Relaxed structures from a DFT study of Be on In's site at the P core of the 90° Shockley partial in InP (F-43m)

They can include metastable forms and reference structures, such as a clean host or a free molecule. Learned potentials proposed many of the starting structures, and made any amorphous part.

The defect in the dipole's cell (BeIn287P288, charge +1, net moment 2 μB), relaxed in r2SCAN:
576
Lattice="20.4103 -20.5032 0.021 22.9027 20.5032 -0.0398 0 0 16.707" pbc="T T T"
P 11.419 -10.685 0.02
P 21.141 -7.267 0.004
P 28.315 -7.259 0.003
In 8.949 -6.402 0.014
In 23.552 -6.399 0.001
In 30.719 -6.424 0.029
P 30.832 -3.866 0.019
P 8.856 -3.838 0.011
P 23.703 -3.838 -0.003
In 18.931 -2.989 0
P 3.571 -0.447 0.023
P 19.326 -0.449 0.001
In 8.173 0.437 0.041
P 36.872 2.883 0.013
P 22.061 2.989 -0.009
P 15.007 3.106 -0.01
In 39.278 3.82 -0.024
In 17.387 3.911 -0.001
In 24.484 3.861 -0.013
P 31.884 6.346 0.037
P 17.441 6.449 0.007
P 24.593 6.416 -0.007
In 34.31 7.23 -0.008
In 19.833 7.297 -0.005
In 27.017 7.255 -0.002
P 12.655 9.81 -0.013
P 19.835 9.845 0.005
P 27.049 9.818 -0.008
In 15.051 10.654 0.035
In 22.232 10.697 -0.011
In 29.469 10.664 0.005
P 29.437 13.232 -0.018
P 22.176 13.252 -0.017
In 17.366 14.14 0.033
In 24.577 14.097 -0.024
In 19.521 17.467 0.017
In 31.873 3.764 0.111
P 15.011 13.188 0.093
In 14.553 0.598 0.203
P 37.536 -3.835 0.253
In 33.258 -3.123 0.329
P 33.999 -0.658 0.926
In 12.047 0.633 1.432
P 36.072 -0.905 1.762
P 12.747 -3.722 1.945
In 12.671 -6.315 2.037
P 30.074 -0.501 1.999
In 25.387 0.442 1.991
In 40.856 0.427 2.036
P 11.437 3.063 2.007
In 6.755 3.905 2.031
In 13.801 3.971 2.046
In 9.072 7.315 2.035
In 23.207 17.502 2.044
P 22.868 20.054 2.03
P 17.633 -17.523 2.087
In 20.034 -16.656 2.089
P 19.915 -14.101 2.09
P 27.097 -14.057 2.074
In 15.03 -13.282 2.097
In 22.316 -13.241 2.087
P 15.038 -10.697 2.092
P 22.29 -10.686 2.087
P 29.468 -10.654 2.08
In 31.883 -9.857 2.089
In 10.215 -9.79 2.114
In 17.464 -9.833 2.094
In 24.688 -9.819 2.087
P 17.519 -7.263 2.099
P 24.728 -7.265 2.086
P 31.888 -7.323 2.093
P 10.233 -7.198 2.099
In 19.948 -6.409 2.093
In 27.129 -6.416 2.084
P 27.244 -3.86 2.075
P 5.212 -3.835 2.099
P 20.102 -3.847 2.098
Be 36.459 -3.138 2.092
In 7.635 -2.966 2.133
In 22.532 -2.97 2.082
In 29.647 -3.043 2.086
In 15.281 -2.946 2.066
P 15.856 -0.446 2.147
P 22.936 -0.427 2.059
In 4.757 0.432 2.113
In 18.248 0.429 2.125
P 4.402 2.977 2.07
P 18.498 2.982 2.089
P 25.704 2.989 2.062
In 35.547 3.705 2.085
In 28.164 3.815 2.071
In 20.896 3.859 2.086
P 35.509 6.305 2.069
P 20.997 6.415 2.087
P 28.24 6.384 2.081
P 13.848 6.494 2.084
In 30.678 7.221 2.131
In 16.256 7.283 2.095
In 23.402 7.279 2.084
P 16.248 9.82 2.115
P 23.43 9.836 2.081
P 30.704 9.806 2.094
In 18.633 10.692 2.093
In 25.841 10.687 2.08
P 18.573 13.234 2.092
P 25.804 13.25 2.069
In 20.957 14.091 2.074
In 28.218 14.102 2.073
P 20.829 16.64 2.057
In 34.267 -6.446 2.223
P 7.222 -0.414 2.222
P 33.037 2.87 2.246
P 34.448 -3.92 2.385
In 32.397 0.386 2.643
P 37.55 -3.791 3.939
P 12.188 -0.405 3.852
In 37.062 0.342 3.912
In 28.848 0.417 4.03
P 30.711 -4.059 4.139
In 39.94 -3.002 4.111
In 11.603 -2.912 4.095
P 26.451 -0.44 4.129
P 39.574 -0.442 4.054
In 1.134 0.429 4.146
P 36.848 2.912 4.135
P 14.91 2.983 4.124
P 7.918 3.124 4.147
In 39.274 3.808 4.123
In 10.305 3.976 4.099
P 10.267 6.503 4.123
In 17.364 14.172 4.139
P 24.43 16.641 4.136
P 21.234 -17.523 4.177
In 23.622 -16.652 4.177
P 16.274 -14.126 4.177
P 23.511 -14.103 4.176
In 18.691 -13.26 4.176
In 25.899 -13.239 4.172
P 11.422 -10.696 4.194
P 18.678 -10.696 4.177
P 25.863 -10.692 4.174
In 28.258 -9.853 4.168
In 13.834 -9.785 4.172
In 21.091 -9.835 4.176
P 21.144 -7.275 4.176
P 28.263 -7.317 4.172
P 13.863 -7.194 4.154
In 30.678 -6.578 4.178
In 16.315 -6.378 4.185
In 23.551 -6.404 4.173
In 9.022 -6.286 4.19
P 16.433 -3.811 4.195
P 23.697 -3.847 4.168
P 9.05 -3.672 4.189
In 3.927 -3.011 4.179
In 18.905 -2.973 4.182
In 26.108 -2.987 4.161
P 3.549 -0.461 4.161
P 19.344 -0.437 4.24
In 14.646 0.425 4.206
In 21.783 0.438 4.178
P 29.356 2.94 4.182
P 22.08 2.988 4.168
In 17.314 3.84 4.168
In 24.503 3.854 4.155
P 31.88 6.335 4.241
P 17.405 6.395 4.183
P 24.611 6.416 4.165
In 34.311 7.216 4.164
In 12.667 7.317 4.17
In 19.802 7.264 4.175
In 27.033 7.269 4.166
P 12.65 9.846 4.175
P 19.821 9.817 4.175
P 27.074 9.84 4.164
In 15.061 10.644 4.208
In 22.218 10.68 4.17
In 29.497 10.708 4.174
P 22.167 13.234 4.161
P 29.5 13.294 4.156
In 24.565 14.084 4.154
In 8.262 0.617 4.319
In 31.855 3.751 4.329
P 15.034 13.171 4.258
In 33.032 -3.146 4.392
P 32.283 -0.662 5.109
In 10.963 0.63 5.796
P 30.203 -0.639 5.935
P 36.147 -0.509 6.122
In 40.814 0.424 6.135
In 29.636 -3.135 6.214
In 36.53 -3.071 6.161
In 25.358 0.456 6.246
P 4.396 2.985 6.245
P 11.43 3.088 6.193
In 28.13 3.844 6.244
In 13.85 3.886 6.234
P 13.837 6.432 6.244
P 35.562 6.38 6.249
In 9.069 7.3 6.222
In 18.623 10.697 6.247
P 18.56 13.25 6.22
P 25.798 13.237 6.241
In 20.95 14.102 6.239
In 28.212 14.085 6.239
P 20.786 16.657 6.186
In 23.179 17.511 6.205
P 22.853 20.067 6.184
P 17.603 -17.523 6.258
In 20.015 -16.665 6.262
P 19.905 -14.107 6.268
P 27.091 -14.061 6.27
In 15.071 -13.238 6.264
In 22.309 -13.249 6.267
P 15.054 -10.666 6.257
P 22.283 -10.692 6.267
P 29.455 -10.666 6.26
In 31.861 -9.859 6.287
In 10.217 -9.794 6.281
In 17.48 -9.823 6.263
In 24.681 -9.827 6.261
P 17.532 -7.261 6.259
P 24.717 -7.275 6.263
P 31.851 -7.327 6.296
P 10.231 -7.201 6.278
In 19.958 -6.408 6.263
In 27.121 -6.443 6.263
In 12.668 -6.321 6.262
P 5.201 -3.856 6.258
P 20.109 -3.851 6.26
P 27.228 -3.892 6.251
P 12.735 -3.725 6.263
In 7.62 -2.979 6.257
In 22.537 -2.977 6.259
In 15.247 -2.924 6.301
P 7.06 -0.457 6.296
P 22.941 -0.436 6.268
In 4.656 0.435 6.255
In 18.099 0.435 6.306
P 18.477 2.977 6.258
P 25.685 3 6.255
In 20.888 3.847 6.251
In 35.648 3.812 6.261
In 6.757 3.902 6.266
P 20.994 6.407 6.26
P 28.23 6.405 6.263
In 30.665 7.246 6.305
In 16.239 7.266 6.272
In 23.402 7.267 6.252
P 16.241 9.808 6.295
P 23.429 9.827 6.255
P 30.699 9.824 6.269
In 25.84 10.675 6.252
In 34.246 -6.515 6.358
P 15.62 -0.378 6.41
P 33.223 2.923 6.427
P 34.205 -3.978 6.463
In 33.868 0.444 6.8
P 10.534 -0.473 8.065
In 29.148 0.423 8.18
In 37.369 0.387 8.157
P 21.228 -17.527 8.35
In 25.897 -13.202 8.349
In 28.281 -9.81 8.347
P 13.892 -7.234 8.331
P 37.675 -3.913 8.31
P 16.481 -3.845 8.348
P 23.711 -3.838 8.346
In 3.943 -3 8.348
In 11.277 -2.955 8.265
In 26.126 -2.963 8.332
P 39.76 -0.46 8.277
P 26.648 -0.433 8.258
In 1.123 0.422 8.332
In 21.747 0.442 8.335
P 36.883 2.923 8.342
P 7.941 2.993 8.326
P 22.061 2.991 8.347
P 29.395 2.967 8.308
P 15.007 3.107 8.343
In 39.292 3.842 8.321
In 10.285 3.943 8.296
In 24.485 3.861 8.342
P 24.593 6.417 8.349
P 10.257 6.473 8.305
In 34.313 7.226 8.343
In 12.665 7.275 8.331
In 19.83 7.307 8.344
P 12.652 9.807 8.34
P 27.048 9.818 8.348
P 19.827 9.858 8.343
In 22.228 10.7 8.34
P 29.435 13.231 8.337
P 22.169 13.257 8.329
In 17.394 14.048 8.334
In 24.573 14.1 8.326
P 24.433 16.659 8.299
In 19.626 17.482 8.308
In 23.617 -16.657 8.355
P 16.282 -14.099 8.36
P 23.517 -14.101 8.354
In 18.699 -13.244 8.358
P 11.421 -10.688 8.373
P 18.679 -10.681 8.357
P 25.88 -10.656 8.351
In 13.843 -9.812 8.352
In 21.092 -9.824 8.355
P 21.144 -7.264 8.356
P 28.31 -7.26 8.355
In 8.948 -6.403 8.369
In 16.336 -6.404 8.351
In 23.555 -6.398 8.352
In 30.714 -6.425 8.374
P 30.8 -3.863 8.358
P 8.853 -3.839 8.367
In 18.933 -2.989 8.354
P 3.57 -0.448 8.376
P 19.327 -0.448 8.355
In 8.172 0.436 8.395
In 17.387 3.913 8.352
P 31.886 6.345 8.39
P 17.441 6.451 8.359
In 27.017 7.255 8.353
In 15.048 10.646 8.384
In 29.469 10.663 8.36
P 15.009 13.186 8.437
In 31.876 3.763 8.462
In 33.211 -3.087 8.62
In 14.553 0.599 8.556
P 33.948 -0.616 9.247
In 12.047 0.632 9.785
P 36.018 -0.63 10.095
P 12.747 -3.723 10.299
In 25.389 0.44 10.341
P 17.63 -17.513 10.44
In 20.036 -16.654 10.442
P 19.916 -14.099 10.443
P 27.09 -14.064 10.427
In 22.317 -13.241 10.44
P 15.039 -10.694 10.446
P 22.289 -10.685 10.44
P 29.451 -10.668 10.433
In 31.864 -9.886 10.443
In 17.466 -9.831 10.448
In 24.687 -9.82 10.441
P 31.85 -7.354 10.446
P 24.726 -7.266 10.44
In 19.95 -6.408 10.446
In 27.127 -6.418 10.438
In 12.671 -6.316 10.391
P 27.238 -3.862 10.427
In 22.538 -2.971 10.432
In 29.639 -3.042 10.443
In 15.281 -2.946 10.419
P 30.059 -0.501 10.358
P 22.938 -0.428 10.411
In 40.859 0.44 10.385
P 4.397 2.974 10.423
P 18.497 2.984 10.443
P 25.706 2.987 10.415
P 11.437 3.062 10.36
In 35.553 3.701 10.433
In 28.167 3.811 10.424
In 6.751 3.899 10.384
In 20.894 3.867 10.439
In 13.801 3.97 10.399
P 35.513 6.302 10.422
P 20.992 6.425 10.439
P 28.242 6.381 10.434
P 13.847 6.493 10.437
In 9.064 7.302 10.389
In 16.255 7.282 10.448
In 23.399 7.282 10.437
P 23.424 9.841 10.434
P 30.705 9.804 10.448
In 18.636 10.683 10.445
In 25.836 10.69 10.433
P 18.576 13.232 10.443
P 25.796 13.254 10.422
In 20.964 14.089 10.427
In 28.213 14.102 10.426
P 20.826 16.644 10.409
In 23.212 17.502 10.399
P 22.866 20.055 10.383
In 15.032 -13.278 10.45
In 10.217 -9.794 10.468
P 17.521 -7.261 10.453
P 10.234 -7.201 10.453
P 5.2 -3.835 10.453
P 20.107 -3.846 10.451
In 36.525 -3.144 10.452
In 7.627 -2.968 10.486
P 15.857 -0.445 10.5
In 4.755 0.429 10.466
In 18.248 0.43 10.478
In 30.68 7.218 10.485
P 16.247 9.82 10.468
In 34.234 -6.533 10.574
P 7.22 -0.415 10.575
P 33.04 2.874 10.604
P 34.173 -3.998 10.752
In 32.369 0.4 11.005
P 12.188 -0.406 12.205
In 11.602 -2.912 12.447
P 39.58 -0.445 12.402
In 28.836 0.418 12.392
In 37.093 0.407 12.358
P 21.231 -17.524 12.532
In 23.62 -16.654 12.531
P 16.279 -14.113 12.533
P 23.508 -14.105 12.531
In 18.696 -13.254 12.53
In 25.897 -13.242 12.526
P 11.424 -10.701 12.549
P 18.68 -10.692 12.531
P 25.858 -10.696 12.529
In 28.252 -9.858 12.525
In 13.835 -9.786 12.527
In 21.093 -9.834 12.53
P 21.145 -7.274 12.53
P 28.254 -7.322 12.528
P 13.864 -7.195 12.507
In 30.67 -6.585 12.542
In 16.316 -6.378 12.538
In 23.552 -6.404 12.527
In 9.021 -6.287 12.542
P 30.655 -4.065 12.518
P 16.434 -3.811 12.548
P 23.698 -3.848 12.523
P 9.048 -3.673 12.54
In 3.916 -3.013 12.537
In 18.907 -2.972 12.534
In 26.109 -2.989 12.519
P 3.546 -0.462 12.516
P 26.444 -0.441 12.484
In 1.132 0.428 12.502
In 21.784 0.439 12.53
P 29.359 2.939 12.537
P 14.91 2.984 12.477
P 22.079 2.99 12.518
P 36.855 2.955 12.507
P 7.917 3.122 12.5
In 17.314 3.842 12.522
In 39.29 3.827 12.484
In 24.503 3.854 12.507
In 10.304 3.974 12.452
P 17.404 6.396 12.537
P 24.61 6.416 12.516
P 10.264 6.5 12.477
In 34.315 7.209 12.521
In 12.665 7.31 12.525
In 19.799 7.272 12.531
In 27.032 7.269 12.517
P 12.646 9.84 12.529
P 19.813 9.828 12.541
P 27.072 9.84 12.515
In 22.213 10.683 12.526
In 29.495 10.708 12.526
P 22.159 13.239 12.522
P 29.498 13.294 12.507
In 17.396 14.063 12.549
In 24.561 14.087 12.511
P 24.413 16.644 12.505
In 19.626 17.513 12.498
P 37.686 -3.89 12.591
P 19.345 -0.437 12.593
In 14.646 0.425 12.559
P 31.882 6.333 12.598
In 15.057 10.63 12.565
P 15.029 13.161 12.618
In 8.262 0.615 12.673
In 31.86 3.75 12.693
In 32.946 -3.122 12.839
P 32.27 -0.635 13.489
In 10.964 0.63 14.15
P 30.186 -0.635 14.302
P 36.149 -0.526 14.505
In 40.81 0.422 14.503
P 11.43 3.087 14.547
P 22.851 20.066 14.539
P 17.603 -17.525 14.617
In 20.015 -16.667 14.619
P 19.904 -14.109 14.623
P 27.091 -14.062 14.624
In 22.308 -13.25 14.622
In 15.071 -13.24 14.624
P 15.054 -10.667 14.612
P 22.282 -10.693 14.622
P 29.454 -10.668 14.614
In 31.86 -9.862 14.644
In 10.217 -9.794 14.633
In 17.48 -9.825 14.618
In 24.68 -9.828 14.617
P 17.532 -7.262 14.613
P 24.716 -7.276 14.619
P 10.231 -7.201 14.63
In 19.957 -6.409 14.617
In 27.119 -6.444 14.622
In 12.668 -6.321 14.615
P 5.201 -3.856 14.611
P 20.108 -3.851 14.613
P 27.215 -3.893 14.62
P 12.736 -3.725 14.615
In 29.619 -3.132 14.608
In 7.62 -2.98 14.608
In 22.536 -2.978 14.612
P 22.937 -0.436 14.62
In 4.656 0.435 14.608
In 25.354 0.456 14.602
P 4.396 2.984 14.599
P 18.477 2.977 14.611
P 25.684 3 14.607
In 20.888 3.847 14.603
In 28.129 3.845 14.597
In 35.645 3.807 14.648
In 6.756 3.901 14.619
In 13.849 3.885 14.589
P 13.837 6.431 14.6
P 20.994 6.406 14.612
P 28.229 6.406 14.614
P 35.561 6.376 14.612
In 9.068 7.299 14.576
In 16.238 7.265 14.628
In 23.401 7.267 14.604
P 23.428 9.826 14.608
P 30.699 9.824 14.621
In 18.624 10.692 14.634
In 25.84 10.674 14.604
P 25.798 13.237 14.594
In 20.95 14.103 14.608
In 28.211 14.085 14.591
P 20.781 16.658 14.62
In 23.176 17.511 14.595
P 31.85 -7.331 14.653
In 34.245 -6.521 14.727
In 36.535 -3.077 14.736
In 15.247 -2.924 14.653
P 7.06 -0.457 14.65
In 18.099 0.435 14.659
In 30.664 7.247 14.659
P 16.241 9.806 14.654
P 18.563 13.244 14.655
P 34.196 -3.986 14.833
P 15.62 -0.378 14.763
P 33.223 2.909 14.791
In 33.879 0.43 15.205
P 10.534 -0.473 16.419
In 29.141 0.429 16.543
In 11.278 -2.954 16.617
P 39.755 -0.467 16.633
P 26.643 -0.432 16.615
In 37.343 0.327 16.597
P 21.23 -17.527 16.705
In 23.618 -16.657 16.709
P 16.276 -14.115 16.715
P 23.518 -14.101 16.708
In 18.693 -13.252 16.713
In 25.898 -13.201 16.704
P 18.675 -10.687 16.711
P 25.882 -10.655 16.705
In 13.842 -9.812 16.707
In 21.089 -9.828 16.709
In 28.284 -9.808 16.703
P 13.892 -7.234 16.684
In 16.335 -6.404 16.705
P 16.48 -3.845 16.701
In 3.954 -2.998 16.705
In 26.115 -2.96 16.697
In 1.122 0.422 16.688
In 21.745 0.441 16.688
P 7.941 2.995 16.68
P 29.391 2.971 16.664
In 10.286 3.944 16.65
P 10.259 6.474 16.659
In 12.665 7.278 16.687
P 24.448 16.656 16.665
